Relaxed surfaces of Pb4Zr3TiO12 (Pm)

Miller indices refer to the conventional cell with roughly a = 4.2 Å, b = 11.7 Å, c = 5.9 Å, beta = 91.2°. A slab's termination, or an adsorbate's site, needn't be the most stable one. Unless it was free, the lattice is the bulk crystal's, which may come from another functional.

A (010) slab (48 O, 16 Pb, 4 Ti and 12 Zr atoms), relaxed in r2SCAN+rVV10 with the first 44 atoms held:
80
Lattice="7.1048 0 0 2.2661 6.8376 0 0 0 38.1721" pbc="T T F"
O 7.188 3.176 13.107
O 4.769 6.595 13.107
O 4.864 1.472 13.284
O 2.445 4.89 13.284
Pb 0.021 0.012 14.674
Zr 3.655 0.337 14.674
O 2.607 2.272 14.674
Pb 4.706 3.431 14.674
Zr 8.34 3.756 14.674
O 7.292 5.691 14.674
O 4.864 1.472 16.065
O 2.445 4.89 16.065
O 7.188 3.176 16.242
O 4.769 6.595 16.242
Zr 6.022 2.053 17.616
Zr 3.603 5.472 17.616
O 0.233 0.531 17.69
Pb 2.442 1.739 17.706
O 4.918 3.95 17.69
Pb 7.127 5.157 17.706
O 4.736 1.42 19.11
O 7.204 3.191 19.062
O 2.317 4.839 19.11
O 4.785 6.61 19.062
Pb 0.063 0.021 20.455
Ti 3.723 0.271 20.455
O 2.443 2.31 20.455
Pb 4.748 3.44 20.455
Ti 1.304 3.69 20.455
O 7.129 5.728 20.455
O 4.736 1.42 21.8
O 7.204 3.191 21.849
O 2.317 4.839 21.8
O 4.785 6.61 21.849
O 0.233 0.531 23.221
Pb 2.442 1.739 23.205
O 4.918 3.95 23.221
Pb 7.127 5.157 23.205
Zr 6.022 2.053 23.295
Zr 3.603 5.472 23.295
O 7.188 3.176 24.669
O 4.769 6.595 24.669
O 4.864 1.472 24.846
O 2.445 4.89 24.846
Pb 1.362 1.207 6.663
O 3.253 0.933 7.607
O 2.64 6.213 7.615
O 1.233 3.346 7.716
Pb 6.153 3.395 8.527
Ti 1.763 4.967 8.505
O 7.101 5.57 8.841
Ti 3.838 0.285 9.141
O 4.876 1.497 10.009
O 2.477 4.776 10.155
O 4.809 6.702 10.316
O 7.181 3.155 10.415
Zr 5.944 2.038 11.688
Zr 3.597 5.496 11.698
O 0.231 0.566 11.824
Pb 2.191 1.829 11.79
O 4.936 3.997 11.786
Pb 7.105 5.076 11.754
Pb 7.006 0.039 26.04
O 7.279 5.708 26.142
Zr 3.655 0.383 26.235
O 2.555 2.225 26.231
Zr 1.242 3.71 26.251
Pb 4.932 3.401 26.375
O 4.843 1.503 27.678
O 7.006 3.169 27.693
O 2.336 4.861 27.667
O 4.843 6.566 27.85
Zr 3.601 5.565 28.943
Pb 3.015 2.031 29.359
O 4.699 3.956 29.415
Pb 7.019 4.93 29.381
Zr 6.201 1.836 29.464
O 0.276 0.213 29.692
O 7.339 3.104 30.442
O 4.642 1.192 30.455
